Relaxed structures: Zr2VFe3

In Zr2VFe3, one Zr atom in 8 was replaced by Na, Sc or Ta. All runs used one cell of 24 atoms, in which the atoms and the lattice relaxed.

Na substituting for Zr in Zr2VFe3 (R-3m), 1 in 8, spin-polarized, relaxed in r2SCAN (doubtful):
{"group": "R3m", "cell": {"a": 10.208, "c": 12.264}, "sites": [["Fe", "9b", 0.0835, 0.167, 0.165], ["Fe", "9b", 0.1663, 0.0832, 0.8337], ["Fe", "18c", 0.0003, 0.2528, 0.501], ["Na", "3a", 0, 0, 0.3755], ["V", "3a", 0, 0, 0.9996], ["V", "9b", 0.0003, 0.5002, 0.0003], ["Zr", "3a", 0, 0, 0.6183], ["Zr", "9b", 0.0027, 0.5014, 0.3752], ["Zr", "9b", 0.1684, 0.3367, 0.9594]]}

Na substituting for Zr in Zr2VFe3 (R-3m), 1 in 8, spin-polarized, relaxed in PBEsol (doubtful):
{"group": "R3m", "cell": {"a": 10.047, "c": 11.556}, "sites": [["Fe", "9b", 0.0825, 0.165, 0.1646], ["Fe", "9b", 0.1648, 0.0824, 0.8325], ["Fe", "18c", 0.0798, 0.4131, 0.1686], ["Na", "3a", 0, 0, 0.3738], ["V", "3a", 0, 0, 0.9964], ["V", "9b", 0.1668, 0.3336, 0.3345], ["Zr", "3a", 0, 0, 0.6148], ["Zr", "9b", 0.0023, 0.5011, 0.3745], ["Zr", "9b", 0.1696, 0.3393, 0.9616]]}

Sc substituting for Zr in Zr2VFe3 (R-3m), 1 in 8, spin-polarized, relaxed in r2SCAN (doubtful):
{"group": "R3m", "cell": {"a": 10.194, "c": 12.269}, "sites": [["Fe", "9b", 0.0834, 0.1667, 0.167], ["Fe", "9b", 0.1665, 0.0832, 0.8334], ["Fe", "18c", 0.0002, 0.2504, 0.4998], ["Sc", "3a", 0, 0, 0.3749], ["V", "3a", 0, 0, 0.0005], ["V", "9b", 0.1669, 0.3338, 0.333], ["Zr", "3a", 0, 0, 0.6228], ["Zr", "9b", 0.0006, 0.5003, 0.3753], ["Zr", "9b", 0.167, 0.334, 0.9589]]}

Sc substituting for Zr in Zr2VFe3 (R-3m), 1 in 8, spin-polarized, relaxed in PBEsol:
{"group": "R3m", "cell": {"a": 10.075, "c": 11.447}, "sites": [["Fe", "9b", 0.083, 0.1661, 0.1666], ["Fe", "9b", 0.1663, 0.0832, 0.8332], ["Fe", "18c", 0, 0.2504, 0.5003], ["Sc", "3a", 0, 0, 0.3727], ["V", "3a", 0, 0, 0.9992], ["V", "9b", 0.0004, 0.5002, 0.0002], ["Zr", "3a", 0, 0, 0.623], ["Zr", "9b", 0.0007, 0.5003, 0.3742], ["Zr", "9b", 0.1676, 0.3353, 0.9603]]}

Ta substituting for Zr in Zr2VFe3 (R-3m), 1 in 8, spin-polarized, relaxed in r2SCAN (doubtful):
{"group": "R3m", "cell": {"a": 10.131, "c": 12.267}, "sites": [["Fe", "9b", 0.0827, 0.1654, 0.1678], ["Fe", "9b", 0.1675, 0.0838, 0.8329], ["Fe", "18c", 0.0859, 0.4185, 0.1664], ["Ta", "3a", 0, 0, 0.3729], ["V", "3a", 0, 0, 0.9999], ["V", "9b", 0.0045, 0.5022, 0.0005], ["Zr", "3a", 0, 0, 0.6229], ["Zr", "9b", 0.0005, 0.5003, 0.3753], ["Zr", "9b", 0.168, 0.336, 0.9587]]}

Ta substituting for Zr in Zr2VFe3 (R-3m), 1 in 8, spin-polarized, relaxed in PBEsol:
{"group": "R3m", "cell": {"a": 10.051, "c": 11.38}, "sites": [["Fe", "9b", 0.0829, 0.1657, 0.1693], ["Fe", "9b", 0.1672, 0.0836, 0.8335], ["Fe", "18c", 0.0866, 0.4191, 0.1656], ["Ta", "3a", 0, 0, 0.3715], ["V", "3a", 0, 0, 0.0014], ["V", "9b", 0.0027, 0.5014, 0.0004], ["Zr", "3a", 0, 0, 0.6247], ["Zr", "9b", 0.1668, 0.3336, 0.7076], ["Zr", "9b", 0.1674, 0.3347, 0.9589]]}
